Relaxed structures: Fm-3m ThGe(100) on Fm-3m Cu(111)

3 cells of ThGe(100) on 10 of Cu(111), with [011] along [1-21]; the film is strained by +1.8% and −2.1% in the plane and +0.3% along its normal. The learned potential PET-MAD placed the film on the substrate, for up to three pairs of terminations. DFT then relaxed up to 6 Å on each side of the interface, with the rest of the substrate held and the rest of the film rigid, and the same atoms of each slab alone.

The interface (60 Cu, 12 Ge and 12 Th atoms), relaxed in r2SCAN+rVV10:
84
Lattice="0 4.3716 0 -12.6197 0 0 0 0 35.84" pbc="T T F"
Cu -11.357 0.724 7.075
Cu -8.833 0.724 7.075
Cu -6.309 0.724 7.075
Cu -3.785 0.724 7.075
Cu -1.261 0.724 7.075
Cu -10.095 2.909 7.075
Cu -7.571 2.909 7.075
Cu -5.047 2.909 7.075
Cu -2.523 2.909 7.075
Cu 0.001 2.909 7.075
Cu -10.096 1.452 9.103
Cu -7.572 1.452 9.103
Cu -5.048 1.452 9.103
Cu -2.524 1.452 9.103
Cu 0 1.452 9.103
Cu -11.358 3.638 9.103
Cu -8.834 3.638 9.103
Cu -6.31 3.638 9.103
Cu -3.786 3.638 9.103
Cu -1.262 3.638 9.103
Cu -12.615 0.002 11.135
Cu -10.091 0.002 11.135
Cu -7.567 0.002 11.135
Cu -5.043 0.002 11.135
Cu -2.519 0.002 11.135
Cu -11.353 2.188 11.135
Cu -8.829 2.188 11.135
Cu -6.305 2.188 11.135
Cu -3.781 2.188 11.135
Cu -1.257 2.188 11.135
Cu -11.355 0.727 13.17
Cu -8.82 0.717 13.18
Cu -6.315 0.718 13.18
Cu -3.78 0.727 13.17
Cu -1.257 0.721 13.172
Cu -12.613 2.919 13.184
Cu -10.091 2.918 13.195
Cu -7.567 2.911 13.193
Cu -5.043 2.918 13.194
Cu -2.521 2.92 13.184
Cu -10.073 1.426 15.184
Cu -5.063 1.427 15.184
Cu -7.567 1.456 15.238
Cu -2.498 1.456 15.197
Cu -0.017 1.456 15.198
Cu -1.258 3.635 15.248
Cu -3.778 3.665 15.249
Cu -8.836 3.623 15.266
Cu -6.298 3.623 15.265
Cu -11.357 3.664 15.251
Cu -11.337 2.145 17.146
Cu -3.798 2.147 17.142
Cu -7.567 0.019 17.264
Cu -2.504 0.054 17.304
Cu -0.014 0.054 17.304
Cu -8.864 2.142 17.321
Cu -6.272 2.145 17.323
Cu -1.259 2.24 17.361
Cu -10.098 4.335 17.358
Cu -5.038 4.339 17.356
Ge -1.268 0.851 19.502
Ge -9.657 0.899 19.585
Ge -5.5 0.898 19.584
Th -11.77 3.04 19.793
Th -3.386 3.039 19.791
Th -7.579 3.071 19.84
Th -9.682 0.874 22.697
Th -5.475 0.874 22.696
Th -1.269 0.868 22.675
Ge -11.789 3.058 22.734
Ge -3.369 3.058 22.733
Ge -7.579 3.061 22.762
Ge -9.684 0.874 25.742
Ge -5.478 0.874 25.742
Ge -1.271 0.874 25.742
Th -11.784 3.058 25.727
Th -7.577 3.058 25.727
Th -3.37 3.058 25.727
Th -9.679 0.871 28.674
Th -5.472 0.871 28.674
Th -1.266 0.871 28.674
Ge -11.78 3.056 28.851
Ge -7.574 3.056 28.851
Ge -3.367 3.056 28.851

The strained slab of Fm-3m ThGe(100) alone (12 Ge and 12 Th atoms), relaxed in r2SCAN+rVV10:
24
Lattice="0 4.3716 0 -12.6197 0 0 0 0 22.4" pbc="T T F"
Ge -9.683 0.863 6.612
Ge -5.476 0.863 6.612
Ge -1.27 0.863 6.612
Th -11.787 3.048 6.735
Th -7.58 3.048 6.735
Th -3.374 3.048 6.735
Th -9.685 0.863 9.671
Th -5.478 0.863 9.671
Th -1.271 0.863 9.671
Ge -11.788 3.048 9.683
Ge -7.581 3.048 9.683
Ge -3.375 3.048 9.683
Ge -9.688 0.863 12.71
Ge -5.481 0.863 12.71
Ge -1.275 0.863 12.71
Th -11.787 3.047 12.695
Th -7.58 3.047 12.695
Th -3.374 3.047 12.695
Th -9.682 0.86 15.643
Th -5.476 0.86 15.643
Th -1.269 0.86 15.643
Ge -11.784 3.045 15.819
Ge -7.577 3.045 15.819
Ge -3.37 3.045 15.819
